Relaxed structures: Pmmn TaNi3(010) on F-43m ZrCoBi(110)

3 cells of TaNi3(010) on 2 of ZrCoBi(110), with [001] along [1-10]; the film is strained by −2.1% and −2.9% in the plane and +2.3% along its normal. The learned potential PET-MAD placed the film on the substrate, for up to three pairs of terminations. DFT then relaxed up to 6 Å on each side of the interface, with the rest of the substrate held and the rest of the film rigid, and the same atoms of each slab alone.

The interface (22 Bi, 22 Co, 45 Ni, 15 Ta and 22 Zr atoms), relaxed in r2SCAN+rVV10:
126
Lattice="4.361 0 0 0 12.3349 0 0 0 50.4" pbc="T T F"
Bi 4.358 3.041 7.524
Bi 4.358 9.208 7.524
Zr 4.358 6.137 7.898
Zr 4.358 12.304 7.898
Co 2.177 4.608 7.962
Co 2.177 10.776 7.962
Co 4.358 1.503 9.899
Zr 2.18 3.105 9.853
Co 4.358 7.671 9.899
Zr 2.18 9.273 9.853
Bi 2.178 0.031 9.998
Bi 2.178 6.199 9.998
Bi 4.36 3.071 12.081
Co 2.179 4.622 12.127
Zr 0 6.151 12.131
Bi 4.36 9.239 12.081
Co 2.179 10.79 12.127
Zr 0 12.318 12.131
Bi 2.18 0 14.275
Co 0 1.542 14.275
Zr 2.18 3.084 14.275
Bi 2.18 6.168 14.275
Co 0 7.709 14.275
Zr 2.18 9.251 14.275
Zr 0 0 16.456
Bi 0 3.084 16.456
Co 2.18 4.626 16.456
Zr 0 6.168 16.456
Bi 0 9.251 16.456
Co 2.18 10.793 16.456
Bi 2.18 0 18.636
Co 0 1.542 18.636
Zr 2.18 3.084 18.636
Bi 2.18 6.168 18.636
Co 0 7.709 18.636
Zr 2.18 9.251 18.636
Zr 0 0 20.817
Bi 0 3.084 20.817
Co 2.18 4.626 20.817
Zr 0 6.168 20.817
Bi 0 9.251 20.817
Co 2.18 10.793 20.817
Bi 2.18 0 22.997
Co 0 1.542 22.997
Zr 2.18 3.084 22.997
Bi 2.18 6.168 22.997
Co 0 7.709 22.997
Zr 2.18 9.251 22.997
Bi 0.019 3.077 25.164
Co 2.203 4.612 25.175
Zr 0.029 6.159 25.188
Bi 4.34 9.242 25.165
Co 2.157 10.783 25.167
Zr 4.333 12.325 25.171
Co 4.33 1.507 27.342
Zr 2.221 3.061 27.323
Co 0.035 7.682 27.329
Zr 2.135 9.212 27.321
Bi 2.107 12.307 27.349
Bi 2.258 6.142 27.39
Bi 0.093 3.026 29.484
Co 2.383 4.58 29.487
Bi 4.247 9.165 29.493
Co 1.998 10.765 29.49
Zr 4.179 12.264 29.593
Zr 0.267 6.145 29.779
Ni 2.967 1.928 31.328
Ni 1.515 8.273 31.321
Ni 2.754 6.118 31.444
Ni 1.567 12.301 31.43
Ni 1.466 4.035 31.484
Ni 2.991 10.342 31.494
Ni 0.87 1.999 32.604
Ta 3.643 4.065 32.621
Ni 0.727 6.132 32.603
Ta 3.711 8.191 32.576
Ni 0.87 10.269 32.634
Ta 3.746 12.326 32.761
Ni 1.457 4.065 33.949
Ni 2.881 6.132 33.944
Ni 1.502 8.172 33.889
Ni 2.9 2.039 33.971
Ni 2.93 10.217 33.98
Ni 1.522 12.301 34.008
Ta 0.699 2.017 35.224
Ni 3.555 4.068 35.219
Ta 0.683 6.124 35.202
Ni 3.57 8.174 35.212
Ta 0.715 10.215 35.214
Ni 3.597 12.287 35.266
Ni 2.905 2.01 36.524
Ni 1.483 4.075 36.526
Ni 2.904 6.118 36.503
Ni 1.49 8.162 36.518
Ni 2.915 10.222 36.518
Ni 1.494 12.284 36.541
Ni 0.821 2.005 37.813
Ta 3.694 4.06 37.813
Ni 0.821 6.116 37.813
Ta 3.694 8.171 37.813
Ni 0.821 10.228 37.813
Ta 3.694 12.283 37.813
Ni 2.907 2.004 39.107
Ni 1.496 4.059 39.086
Ni 2.907 6.115 39.107
Ni 1.496 8.171 39.086
Ni 2.907 10.227 39.107
Ni 1.496 12.283 39.086
Ta 0.698 2.004 40.409
Ni 3.582 4.06 40.402
Ta 0.698 6.116 40.409
Ni 3.582 8.171 40.402
Ta 0.698 10.227 40.409
Ni 3.582 12.283 40.402
Ni 2.882 2.004 41.693
Ni 1.502 4.059 41.698
Ni 2.882 6.115 41.693
Ni 1.502 8.171 41.698
Ni 2.882 10.227 41.693
Ni 1.502 12.282 41.698
Ta 3.728 4.06 42.84
Ta 3.728 8.171 42.84
Ta 3.728 12.283 42.84
Ni 0.781 2.003 42.928
Ni 0.781 6.115 42.928
Ni 0.781 10.226 42.928

The strained slab of Pmmn TaNi3(010) alone (45 Ni and 15 Ta atoms), relaxed in r2SCAN+rVV10:
60
Lattice="4.361 0 0 0 12.3349 0 0 0 25.6" pbc="T T F"
Ni 1.496 4.039 7.037
Ni 1.497 8.151 7.037
Ni 1.497 12.263 7.037
Ni 2.948 1.984 7.066
Ni 2.948 6.095 7.066
Ni 2.948 10.207 7.066
Ni 0.845 1.984 8.166
Ni 0.845 6.095 8.166
Ni 0.845 10.207 8.166
Ta 3.694 4.039 8.283
Ta 3.694 8.151 8.283
Ta 3.694 12.263 8.283
Ni 2.9 1.983 9.585
Ni 1.494 4.039 9.562
Ni 2.9 6.095 9.585
Ni 1.494 8.151 9.562
Ni 2.9 10.207 9.585
Ni 1.494 12.263 9.562
Ta 0.697 1.984 10.826
Ni 3.578 4.039 10.835
Ta 0.697 6.095 10.826
Ni 3.578 8.151 10.835
Ta 0.697 10.207 10.826
Ni 3.578 12.263 10.835
Ni 2.905 1.983 12.122
Ni 1.49 4.039 12.13
Ni 2.905 6.095 12.122
Ni 1.49 8.151 12.13
Ni 2.905 10.207 12.122
Ni 1.49 12.263 12.13
Ni 0.819 1.984 13.416
Ta 3.691 4.039 13.416
Ni 0.819 6.096 13.416
Ta 3.691 8.151 13.416
Ni 0.819 10.207 13.416
Ta 3.691 12.262 13.416
Ni 2.904 1.983 14.71
Ni 1.494 4.039 14.689
Ni 2.904 6.095 14.71
Ni 1.494 8.15 14.689
Ni 2.904 10.207 14.71
Ni 1.494 12.262 14.689
Ta 0.695 1.983 16.012
Ni 3.58 4.039 16.005
Ta 0.695 6.095 16.012
Ni 3.58 8.151 16.005
Ta 0.695 10.207 16.012
Ni 3.58 12.262 16.005
Ni 2.88 1.983 17.296
Ni 1.499 4.038 17.302
Ni 2.88 6.095 17.296
Ni 1.499 8.15 17.302
Ni 2.88 10.206 17.296
Ni 1.499 12.262 17.302
Ta 3.726 4.039 18.443
Ta 3.726 8.151 18.443
Ta 3.726 12.262 18.443
Ni 0.778 1.983 18.531
Ni 0.778 6.094 18.531
Ni 0.778 10.206 18.531

The interface (22 Bi, 22 Co, 45 Ni, 15 Ta and 22 Zr atoms), relaxed in r2SCAN+rVV10:
126
Lattice="4.361 0 0 0 12.3349 0 0 0 50.4" pbc="T T F"
Bi 4.358 3.041 7.379
Bi 4.358 9.208 7.379
Co 2.177 4.608 7.817
Zr 4.358 6.137 7.752
Co 2.177 10.776 7.817
Zr 4.358 12.304 7.752
Zr 2.18 3.105 9.708
Zr 2.18 9.273 9.708
Co 4.358 1.503 9.754
Co 4.358 7.671 9.754
Bi 2.178 0.031 9.853
Bi 2.178 6.199 9.853
Bi 4.36 3.071 11.935
Bi 4.36 9.239 11.935
Co 2.179 4.622 11.982
Zr 0 6.151 11.985
Co 2.179 10.79 11.982
Zr 0 12.318 11.985
Bi 2.18 0 14.13
Co 0 1.542 14.13
Zr 2.18 3.084 14.13
Bi 2.18 6.168 14.13
Co 0 7.709 14.13
Zr 2.18 9.251 14.13
Zr 0 0 16.31
Bi 0 3.084 16.31
Co 2.18 4.626 16.31
Zr 0 6.168 16.31
Bi 0 9.251 16.31
Co 2.18 10.793 16.31
Bi 2.18 0 18.491
Co 0 1.542 18.491
Zr 2.18 3.084 18.491
Bi 2.18 6.168 18.491
Co 0 7.709 18.491
Zr 2.18 9.251 18.491
Zr 0 0 20.671
Bi 0 3.084 20.671
Co 2.18 4.626 20.671
Zr 0 6.168 20.671
Bi 0 9.251 20.671
Co 2.18 10.793 20.671
Bi 2.18 0 22.852
Co 0 1.542 22.852
Zr 2.18 3.084 22.852
Bi 2.18 6.168 22.852
Co 0 7.709 22.852
Zr 2.18 9.251 22.852
Bi 0.01 3.084 25.024
Co 2.182 4.617 25.015
Zr 4.345 6.171 25.011
Bi 0.002 9.27 24.998
Zr 0.023 0.01 25.059
Co 2.189 10.802 25.055
Co 4.331 7.723 27.129
Zr 2.177 9.243 27.147
Co 0.048 1.541 27.209
Zr 2.208 3.097 27.186
Bi 2.133 6.187 27.176
Bi 2.244 0.002 27.282
Co 2.148 4.7 29.345
Bi 4.35 9.191 29.309
Bi 0.058 3.075 29.378
Zr 4.234 6.138 29.428
Co 2.226 10.842 29.552
Zr 0.15 12.327 29.552
Ni 0.824 1.797 31.521
Ni 1.207 6.078 31.477
Ta 2.474 8.196 31.519
Ta 2.383 3.865 31.58
Ni 0.889 10.12 31.551
Ta 2.341 12.134 31.703
Ni 0.273 3.947 32.841
Ni 3.325 6.011 32.758
Ni 0.32 8.037 32.791
Ni 3.177 1.866 32.897
Ni 3.233 10.088 32.942
Ni 0.197 12.136 32.873
Ta 1.033 1.881 34.122
Ni 2.568 3.937 34.133
Ta 1.105 5.98 34.087
Ni 2.588 8.019 34.089
Ta 1.059 10.078 34.153
Ni 2.509 12.143 34.206
Ni 3.208 1.874 35.444
Ni 0.281 3.93 35.445
Ni 3.245 5.98 35.403
Ni 0.289 8.019 35.428
Ni 3.218 10.073 35.461
Ni 0.257 12.144 35.459
Ni 0.936 1.874 36.729
Ta 2.433 3.928 36.71
Ni 0.956 5.979 36.716
Ta 2.439 8.024 36.709
Ni 0.947 10.073 36.738
Ta 2.415 12.146 36.733
Ni 3.217 1.866 38.022
Ni 0.272 3.918 38.009
Ni 3.217 5.977 38.022
Ni 0.272 8.03 38.009
Ni 3.217 10.089 38.022
Ni 0.272 12.142 38.009
Ta 1.055 1.864 39.318
Ni 2.547 3.921 39.295
Ta 1.055 5.976 39.318
Ni 2.547 8.033 39.295
Ta 1.055 10.087 39.318
Ni 2.547 12.145 39.295
Ni 3.214 1.865 40.549
Ni 3.214 5.976 40.549
Ni 3.214 10.088 40.549
Ni 0.284 3.92 40.567
Ni 0.284 8.032 40.567
Ni 0.284 12.143 40.567
Ni 0.911 1.864 41.937
Ta 2.447 3.921 41.855
Ni 0.911 5.976 41.937
Ta 2.447 8.033 41.855
Ni 0.911 10.087 41.937
Ta 2.447 12.144 41.855
Ni 3.158 1.865 43.075
Ni 0.273 3.92 43.079
Ni 3.158 5.976 43.075
Ni 0.273 8.032 43.079
Ni 3.158 10.088 43.075
Ni 0.273 12.143 43.079

The strained slab of Pmmn TaNi3(010) alone (45 Ni and 15 Ta atoms), relaxed in r2SCAN+rVV10:
60
Lattice="4.361 0 0 0 12.3349 0 0 0 25.6" pbc="T T F"
Ni 0.991 1.874 7.017
Ni 0.991 5.986 7.017
Ni 0.991 10.097 7.017
Ta 2.384 3.929 7.171
Ta 2.384 8.041 7.172
Ta 2.384 12.153 7.172
Ni 3.264 1.874 8.285
Ni 0.27 3.93 8.307
Ni 3.264 5.986 8.285
Ni 0.27 8.041 8.307
Ni 3.264 10.097 8.286
Ni 0.27 12.153 8.307
Ta 1.089 1.874 9.554
Ni 2.565 3.93 9.594
Ta 1.089 5.986 9.554
Ni 2.565 8.041 9.594
Ta 1.089 10.097 9.554
Ni 2.564 12.153 9.594
Ni 3.247 1.874 10.883
Ni 0.29 3.93 10.903
Ni 3.247 5.986 10.883
Ni 0.29 8.041 10.903
Ni 3.247 10.097 10.883
Ni 0.29 12.153 10.903
Ni 0.969 1.874 12.173
Ta 2.447 3.93 12.181
Ni 0.969 5.985 12.173
Ta 2.447 8.042 12.181
Ni 0.969 10.097 12.173
Ta 2.447 12.154 12.181
Ni 3.239 1.875 13.474
Ni 0.293 3.928 13.461
Ni 3.239 5.987 13.474
Ni 0.293 8.04 13.461
Ni 3.239 10.099 13.474
Ni 0.293 12.151 13.461
Ni 2.569 3.931 14.747
Ni 2.569 8.042 14.747
Ni 2.569 12.154 14.747
Ta 1.077 1.874 14.77
Ta 1.077 5.985 14.77
Ta 1.077 10.097 14.77
Ni 3.236 1.874 16.001
Ni 0.305 3.929 16.019
Ni 3.236 5.986 16.001
Ni 0.305 8.041 16.019
Ni 3.236 10.098 16.001
Ni 0.305 12.153 16.019
Ta 2.469 3.931 17.306
Ta 2.469 8.042 17.306
Ta 2.469 12.154 17.306
Ni 0.932 1.874 17.389
Ni 0.932 5.985 17.389
Ni 0.932 10.097 17.389
Ni 3.18 1.874 18.526
Ni 0.295 3.93 18.531
Ni 3.18 5.986 18.526
Ni 0.295 8.041 18.531
Ni 3.18 10.097 18.526
Ni 0.295 12.153 18.531

The interface (22 Bi, 22 Co, 45 Ni, 15 Ta and 22 Zr atoms), relaxed in r2SCAN+rVV10:
126
Lattice="4.361 0 0 0 12.3349 0 0 0 50.4" pbc="T T F"
Bi 4.358 3.041 7.216
Bi 4.358 9.208 7.216
Zr 4.358 6.137 7.589
Zr 4.358 12.304 7.589
Co 2.177 4.608 7.654
Co 2.177 10.776 7.654
Zr 2.18 3.105 9.545
Zr 2.18 9.273 9.545
Co 4.358 1.503 9.591
Co 4.358 7.671 9.591
Bi 2.178 0.031 9.69
Bi 2.178 6.199 9.69
Bi 4.36 3.071 11.773
Co 2.179 4.622 11.819
Zr 0 6.151 11.822
Bi 4.36 9.239 11.773
Co 2.179 10.79 11.819
Zr 0 12.318 11.822
Bi 2.18 0 13.967
Co 0 1.542 13.967
Zr 2.18 3.084 13.967
Bi 2.18 6.168 13.967
Co 0 7.709 13.967
Zr 2.18 9.251 13.967
Zr 0 0 16.147
Bi 0 3.084 16.147
Co 2.18 4.626 16.147
Zr 0 6.168 16.147
Bi 0 9.251 16.147
Co 2.18 10.793 16.147
Bi 2.18 0 18.328
Co 0 1.542 18.328
Zr 2.18 3.084 18.328
Bi 2.18 6.168 18.328
Co 0 7.709 18.328
Zr 2.18 9.251 18.328
Zr 0 0 20.508
Bi 0 3.084 20.508
Co 2.18 4.626 20.508
Zr 0 6.168 20.508
Bi 0 9.251 20.508
Co 2.18 10.793 20.508
Bi 2.18 0 22.689
Co 0 1.542 22.689
Zr 2.18 3.084 22.689
Bi 2.18 6.168 22.689
Co 0 7.709 22.689
Zr 2.18 9.251 22.689
Zr 4.342 -0.001 24.865
Bi 4.348 3.086 24.857
Co 2.175 4.61 24.886
Zr 0.012 6.17 24.874
Bi 0.005 9.255 24.856
Co 2.178 10.794 24.854
Co 4.31 1.546 27.017
Zr 2.148 3.092 27.022
Co 0.031 7.693 27.015
Zr 2.201 9.207 27.02
Bi 2.13 12.317 27.048
Bi 2.219 6.177 27.061
Bi 4.25 2.998 29.229
Bi 0.036 9.202 29.215
Co 2.21 10.686 29.192
Co 2.338 4.874 29.333
Zr 4.273 12.252 29.276
Zr 0.089 6.195 29.371
Ni 2.183 7.954 30.343
Ni 1.945 0.01 30.902
Ni 1.771 3.427 30.934
Ni 4.274 7.906 31.664
Ta 2.63 10.069 31.683
Ni 4.107 4.112 31.788
Ta 2.465 5.943 31.757
Ni 4.262 11.969 31.916
Ta 3.129 1.81 31.966
Ni 0.787 1.831 33.129
Ni 0.465 5.959 33.148
Ni 1.972 8.011 33.077
Ni 0.547 10.001 33.114
Ni 1.969 3.921 33.241
Ni 2.029 12.062 33.237
Ta 4.148 3.893 34.436
Ni 2.599 5.962 34.416
Ta 4.135 7.998 34.368
Ni 2.638 10.027 34.406
Ni 2.773 1.817 34.47
Ta 4.191 12.084 34.462
Ni 0.627 1.826 35.728
Ni 2.004 3.895 35.744
Ni 0.559 5.955 35.732
Ni 1.99 7.994 35.699
Ni 0.579 10.027 35.741
Ni 2.024 12.087 35.744
Ta 2.795 1.823 37.017
Ni 4.283 3.879 37.017
Ta 2.795 5.935 37.017
Ni 4.283 7.991 37.017
Ta 2.795 10.046 37.017
Ni 4.283 12.103 37.017
Ni 0.593 1.822 38.291
Ni 2.006 3.879 38.312
Ni 0.593 5.933 38.291
Ni 2.006 7.99 38.312
Ni 0.593 10.045 38.291
Ni 2.006 12.102 38.312
Ni 2.686 1.822 39.596
Ta 4.16 3.878 39.607
Ni 2.686 5.934 39.596
Ta 4.16 7.989 39.607
Ni 2.686 10.045 39.596
Ta 4.16 12.101 39.607
Ni 1.97 3.877 40.829
Ni 1.97 7.989 40.829
Ni 1.97 12.1 40.829
Ni 0.601 1.822 40.891
Ni 0.601 5.934 40.891
Ni 0.601 10.045 40.891
Ta 2.825 1.82 42.108
Ta 2.825 5.932 42.108
Ta 2.825 10.044 42.108
Ni 4.241 3.877 42.214
Ni 4.241 7.989 42.214
Ni 4.241 12.1 42.214
Ni 1.963 3.876 43.224
Ni 1.963 7.988 43.224
Ni 1.963 12.1 43.224

The strained slab of Pmmn TaNi3(010) alone (45 Ni and 15 Ta atoms), relaxed in r2SCAN+rVV10:
60
Lattice="4.361 0 0 0 12.3349 0 0 0 25.6" pbc="T T F"
Ni 1.957 3.862 6.59
Ni 1.955 7.974 6.591
Ni 1.956 12.088 6.59
Ni 4.228 3.864 7.578
Ni 4.226 7.975 7.578
Ni 4.227 12.086 7.578
Ta 2.832 1.807 7.709
Ta 2.83 5.919 7.708
Ta 2.83 10.031 7.708
Ni 0.595 1.808 8.91
Ni 0.595 5.919 8.909
Ni 0.594 10.031 8.909
Ni 1.949 3.864 8.979
Ni 1.948 7.975 8.979
Ni 1.949 12.086 8.979
Ni 2.668 1.808 10.212
Ta 4.135 3.864 10.197
Ni 2.668 5.919 10.212
Ta 4.134 7.975 10.197
Ni 2.667 10.031 10.212
Ta 4.134 12.087 10.197
Ni 0.578 1.808 11.52
Ni 1.985 3.864 11.503
Ni 0.578 5.92 11.52
Ni 1.985 7.975 11.503
Ni 0.577 10.031 11.52
Ni 1.985 12.087 11.503
Ta 2.777 1.808 12.8
Ni 4.266 3.864 12.8
Ta 2.777 5.92 12.8
Ni 4.266 7.976 12.8
Ta 2.777 10.031 12.8
Ni 4.266 12.088 12.8
Ni 0.576 1.807 14.073
Ni 1.989 3.864 14.095
Ni 0.576 5.918 14.073
Ni 1.989 7.975 14.095
Ni 0.576 10.03 14.073
Ni 1.989 12.087 14.095
Ni 2.668 1.807 15.379
Ta 4.142 3.863 15.39
Ni 2.668 5.919 15.379
Ta 4.142 7.974 15.39
Ni 2.668 10.03 15.379
Ta 4.142 12.086 15.39
Ni 1.953 3.862 16.612
Ni 1.953 7.974 16.612
Ni 1.953 12.085 16.612
Ni 0.584 1.807 16.673
Ni 0.584 5.919 16.673
Ni 0.584 10.03 16.673
Ta 2.807 1.805 17.89
Ta 2.807 5.917 17.89
Ta 2.807 10.029 17.89
Ni 4.223 3.862 17.997
Ni 4.223 7.974 17.997
Ni 4.223 12.085 17.997
Ni 1.946 3.861 19.006
Ni 1.946 7.973 19.006
Ni 1.946 12.085 19.006
